Relaxed structures: Fm-3m RbH(110) on R-3m Bi2Te2S(0001)

6 cells of RbH(110) on 10 of Bi2Te2S(0001), with [1-1-2] along [10-10]; the film is strained by +3.1% and +1.1% in the plane and −1.1% along its normal. The learned potential PET-MAD placed the film on the substrate, for up to three pairs of terminations. DFT then relaxed up to 6 Å on each side of the interface, with the rest of the substrate held and the rest of the film rigid, and the same atoms of each slab alone.

The interface (60 Bi, 54 H, 54 Rb, 30 S and 60 Te atoms), relaxed in r2SCAN+rVV10:
258
Lattice="0 7.3771 0 -21.296 0 0 0 0 60.48" pbc="T T F"
Te -21.29 0.003 6.692
Te -17.031 0.003 6.692
Te -12.772 0.003 6.692
Te -8.512 0.003 6.692
Te -4.253 0.003 6.692
Te -19.16 3.692 6.692
Te -14.901 3.692 6.692
Te -10.642 3.692 6.692
Te -6.383 3.692 6.692
Te -2.124 3.692 6.692
Bi -19.161 1.235 8.464
Bi -14.902 1.235 8.464
Bi -10.643 1.235 8.464
Bi -6.384 1.235 8.464
Bi -2.124 1.235 8.464
Bi -21.291 4.924 8.464
Bi -17.032 4.924 8.464
Bi -12.772 4.924 8.464
Bi -8.513 4.924 8.464
Bi -4.254 4.924 8.464
S -21.291 2.462 10.206
S -17.032 2.462 10.206
S -12.773 2.462 10.206
S -8.514 2.462 10.206
S -4.254 2.462 10.206
S -19.162 6.15 10.206
S -14.902 6.15 10.206
S -10.643 6.15 10.206
S -6.384 6.15 10.206
S -2.125 6.15 10.206
Bi -17.037 0 11.93
Bi -12.778 0 11.93
Bi -8.518 0 11.93
Bi -4.259 0 11.93
Bi 0 0 11.93
Bi -19.166 3.689 11.93
Bi -14.907 3.689 11.93
Bi -10.648 3.689 11.93
Bi -6.389 3.689 11.93
Bi -2.13 3.689 11.93
Te -19.166 1.23 13.707
Te -14.907 1.23 13.707
Te -10.648 1.23 13.707
Te -6.389 1.23 13.707
Te -2.13 1.23 13.707
Te -17.037 4.918 13.707
Te -12.778 4.918 13.707
Te -8.518 4.918 13.707
Te -4.259 4.918 13.707
Te 0 4.918 13.707
Te -17.037 2.459 16.887
Te -12.778 2.459 16.887
Te -8.518 2.459 16.887
Te -4.259 2.459 16.887
Te 0 2.459 16.887
Te -19.166 6.148 16.887
Te -14.907 6.148 16.887
Te -10.648 6.148 16.887
Te -6.389 6.148 16.887
Te -2.13 6.148 16.887
Bi -17.037 0 18.664
Bi -12.778 0 18.664
Bi -8.518 0 18.664
Bi -4.259 0 18.664
Bi 0 0 18.664
Bi -19.166 3.689 18.664
Bi -14.907 3.689 18.664
Bi -10.648 3.689 18.664
Bi -6.389 3.689 18.664
Bi -2.13 3.689 18.664
S -19.166 1.23 20.394
S -14.907 1.23 20.394
S -10.648 1.23 20.394
S -6.389 1.23 20.394
S -2.13 1.23 20.394
S -17.037 4.918 20.394
S -12.778 4.918 20.394
S -8.518 4.918 20.394
S -4.259 4.918 20.394
S 0 4.918 20.394
Bi -17.037 2.459 22.124
Bi -12.778 2.459 22.124
Bi -8.518 2.459 22.124
Bi -4.259 2.459 22.124
Bi 0 2.459 22.124
Bi -19.166 6.148 22.124
Bi -14.907 6.148 22.124
Bi -10.648 6.148 22.124
Bi -6.389 6.148 22.124
Bi -2.13 6.148 22.124
Te -17.037 0 23.901
Te -12.778 0 23.901
Te -8.518 0 23.901
Te -4.259 0 23.901
Te 0 0 23.901
Te -19.166 3.689 23.901
Te -14.907 3.689 23.901
Te -10.648 3.689 23.901
Te -6.389 3.689 23.901
Te -2.13 3.689 23.901
Te -19.166 1.23 27.08
Te -14.907 1.23 27.08
Te -10.648 1.23 27.08
Te -6.389 1.23 27.08
Te -2.13 1.23 27.08
Te -17.037 4.918 27.08
Te -12.778 4.918 27.08
Te -8.518 4.918 27.08
Te -4.259 4.918 27.08
Te 0 4.918 27.08
Bi -17.037 2.459 28.858
Bi -12.778 2.459 28.858
Bi -8.518 2.459 28.858
Bi -4.259 2.459 28.858
Bi 0 2.459 28.858
Bi -19.166 6.148 28.858
Bi -14.907 6.148 28.858
Bi -10.648 6.148 28.858
Bi -6.389 6.148 28.858
Bi -2.13 6.148 28.858
S -21.293 0.007 30.602
S -19.171 3.697 30.624
S -14.911 3.667 30.608
S -10.659 3.663 30.592
S -6.392 3.685 30.557
S -2.105 3.693 30.606
S -17.04 7.366 30.645
S -12.803 7.362 30.595
S -8.517 7.369 30.57
S -4.245 7.371 30.583
Bi -14.918 1.231 32.34
Bi -10.668 1.202 32.335
Bi -6.346 1.219 32.292
Bi -2.177 1.259 32.305
Bi -21.28 4.949 32.342
Bi -12.726 4.869 32.333
Bi -8.56 4.936 32.274
Bi -4.259 4.892 32.327
Bi -19.148 1.196 32.387
Bi -17.082 4.908 32.378
Te -8.496 2.46 34.009
Te -6.422 6.114 34.047
Te -12.769 2.414 34.144
Te -0.048 2.464 34.082
Te -14.875 6.106 34.074
Te -10.622 6.13 34.148
Te -2.156 6.181 34.08
Te -17.026 2.444 34.174
Te -4.269 2.448 34.152
Te -19.171 6.131 34.21
Rb -19.62 2.179 37.321
Rb -1.948 4.461 37.321
Rb -12.692 4.703 37.266
H -0.157 7.058 37.325
Rb -16.244 7.161 37.319
H -14.438 2.206 37.379
H -7.34 4.567 37.417
H -17.946 4.664 37.375
Rb -5.425 7.19 37.384
Rb -9.201 2.085 37.499
H -3.718 2.154 37.511
H -10.925 7.078 37.475
H -7.295 0.923 39.307
Rb -1.91 0.887 39.298
H -17.949 0.966 39.294
Rb -12.697 0.97 39.317
Rb -16.177 3.446 39.285
H -10.929 3.428 39.293
Rb -5.535 3.419 39.316
H -0.149 3.366 39.264
Rb -9.091 5.831 39.302
H -3.706 5.835 39.254
Rb -19.724 5.859 39.284
H -14.446 5.902 39.251
Rb -19.711 2.18 41.42
H -14.418 2.197 41.433
Rb -9.082 2.179 41.443
H -3.738 2.165 41.426
H -17.95 4.647 41.422
H -7.306 4.632 41.438
Rb -1.965 4.617 41.404
Rb -12.638 4.659 41.397
Rb -16.187 7.109 41.415
H -10.852 7.114 41.426
Rb -5.517 7.092 41.417
H -0.189 7.08 41.427
H -17.947 0.953 43.479
Rb -12.623 0.953 43.479
H -7.299 0.953 43.479
Rb -1.975 0.953 43.479
Rb -16.172 3.412 43.479
H -10.848 3.412 43.479
Rb -5.524 3.412 43.479
H -0.2 3.412 43.479
Rb -19.721 5.871 43.479
H -14.397 5.871 43.479
Rb -9.073 5.871 43.479
H -3.749 5.871 43.479
Rb -19.721 2.182 45.563
H -14.397 2.182 45.563
Rb -9.073 2.182 45.563
H -3.749 2.182 45.563
H -17.947 4.641 45.563
Rb -12.623 4.641 45.563
H -7.299 4.641 45.563
Rb -1.975 4.641 45.563
Rb -16.172 7.101 45.563
H -10.848 7.101 45.563
Rb -5.524 7.101 45.563
H -0.2 7.101 45.563
H -17.947 0.953 47.647
Rb -12.623 0.953 47.647
H -7.299 0.953 47.647
Rb -1.975 0.953 47.647
Rb -16.172 3.412 47.647
H -10.848 3.412 47.647
Rb -5.524 3.412 47.647
H -0.2 3.412 47.647
Rb -19.721 5.871 47.647
H -14.397 5.871 47.647
Rb -9.073 5.871 47.647
H -3.749 5.871 47.647
H -14.398 2.178 49.639
H -3.75 2.178 49.639
H -17.948 4.637 49.639
H -7.299 4.637 49.639
H -10.849 7.097 49.639
H -0.201 7.097 49.639
Rb -19.725 2.185 49.716
Rb -9.077 2.185 49.716
Rb -12.627 4.644 49.716
Rb -1.979 4.644 49.716
Rb -16.176 7.103 49.716
Rb -5.528 7.103 49.716
Rb -12.62 0.954 51.776
Rb -1.972 0.954 51.776
Rb -16.169 3.413 51.776
Rb -5.521 3.413 51.776
Rb -19.719 5.872 51.776
Rb -9.071 5.872 51.776
H -17.949 0.948 51.879
H -7.301 0.948 51.879
H -10.85 3.407 51.879
H -0.202 3.407 51.879
H -14.4 5.867 51.879
H -3.752 5.867 51.879
H -14.398 2.178 53.638
H -3.75 2.178 53.638
H -17.948 4.637 53.638
H -7.3 4.637 53.638
H -10.849 7.096 53.638
H -0.201 7.096 53.638
Rb -19.724 2.183 53.798
Rb -9.076 2.183 53.798
Rb -12.626 4.642 53.798
Rb -1.978 4.642 53.798
Rb -16.175 7.101 53.798
Rb -5.527 7.101 53.798

The strained slab of Fm-3m RbH(110) alone (54 H and 54 Rb atoms), relaxed in r2SCAN+rVV10:
108
Lattice="0 7.3771 0 -21.296 0 0 0 0 30.24" pbc="T T F"
Rb -19.703 2.209 6.883
Rb -9.055 2.209 6.883
Rb -12.604 4.668 6.883
Rb -1.956 4.668 6.883
Rb -16.154 7.127 6.883
Rb -5.506 7.127 6.883
H -14.38 2.202 7.043
H -3.732 2.202 7.043
H -17.929 4.661 7.043
H -7.282 4.661 7.043
H -10.831 7.12 7.043
H -0.183 7.12 7.043
H -17.928 0.975 8.803
H -7.28 0.975 8.803
H -10.829 3.434 8.803
H -0.181 3.434 8.803
H -14.378 5.893 8.803
H -3.73 5.893 8.803
Rb -12.6 0.982 8.907
Rb -1.952 0.982 8.907
Rb -16.149 3.441 8.907
Rb -5.501 3.441 8.907
Rb -19.698 5.9 8.907
Rb -9.05 5.9 8.907
Rb -19.696 2.215 10.968
H -14.374 2.208 11.042
Rb -9.048 2.215 10.968
H -3.726 2.208 11.042
H -17.923 4.667 11.042
Rb -12.598 4.674 10.968
H -7.275 4.667 11.042
Rb -1.95 4.674 10.968
Rb -16.147 7.133 10.968
H -10.824 7.126 11.042
Rb -5.499 7.133 10.968
H -0.176 7.126 11.042
H -17.919 0.984 13.038
Rb -12.595 0.984 13.038
H -7.271 0.984 13.038
Rb -1.947 0.984 13.038
Rb -16.145 3.443 13.038
H -10.82 3.443 13.038
Rb -5.497 3.443 13.038
H -0.173 3.443 13.038
Rb -19.694 5.902 13.038
H -14.37 5.902 13.038
Rb -9.046 5.902 13.038
H -3.722 5.902 13.038
Rb -19.694 2.214 15.121
H -14.37 2.214 15.121
Rb -9.046 2.214 15.121
H -3.722 2.214 15.121
H -17.919 4.673 15.121
Rb -12.595 4.673 15.121
H -7.271 4.673 15.121
Rb -1.947 4.673 15.121
Rb -16.145 7.132 15.121
H -10.82 7.132 15.121
Rb -5.497 7.132 15.121
H -0.173 7.132 15.121
H -17.919 0.984 17.205
Rb -12.595 0.984 17.205
H -7.271 0.984 17.205
Rb -1.947 0.984 17.205
Rb -16.145 3.443 17.205
H -10.82 3.443 17.205
Rb -5.497 3.443 17.205
H -0.173 3.443 17.205
Rb -19.694 5.902 17.205
H -14.37 5.902 17.205
Rb -9.046 5.902 17.205
H -3.722 5.902 17.205
H -14.371 2.21 19.197
H -3.723 2.21 19.197
H -17.92 4.669 19.197
H -7.272 4.669 19.197
H -10.821 7.128 19.197
H -0.173 7.128 19.197
Rb -19.698 2.216 19.275
Rb -9.05 2.216 19.275
Rb -12.599 4.675 19.275
Rb -1.951 4.675 19.275
Rb -16.148 7.134 19.275
Rb -5.5 7.134 19.275
Rb -12.593 0.986 21.334
Rb -1.945 0.986 21.334
Rb -16.142 3.445 21.334
Rb -5.494 3.445 21.334
Rb -19.691 5.904 21.334
Rb -9.043 5.904 21.334
H -17.921 0.98 21.438
H -7.273 0.98 21.438
H -10.823 3.439 21.438
H -0.175 3.439 21.438
H -14.372 5.898 21.438
H -3.724 5.898 21.438
H -14.371 2.209 23.196
H -3.723 2.209 23.196
H -17.92 4.668 23.196
H -7.272 4.668 23.196
H -10.822 7.127 23.196
H -0.174 7.127 23.196
Rb -19.697 2.214 23.357
Rb -9.049 2.214 23.357
Rb -12.598 4.673 23.357
Rb -1.95 4.673 23.357
Rb -16.148 7.132 23.357
Rb -5.499 7.132 23.357
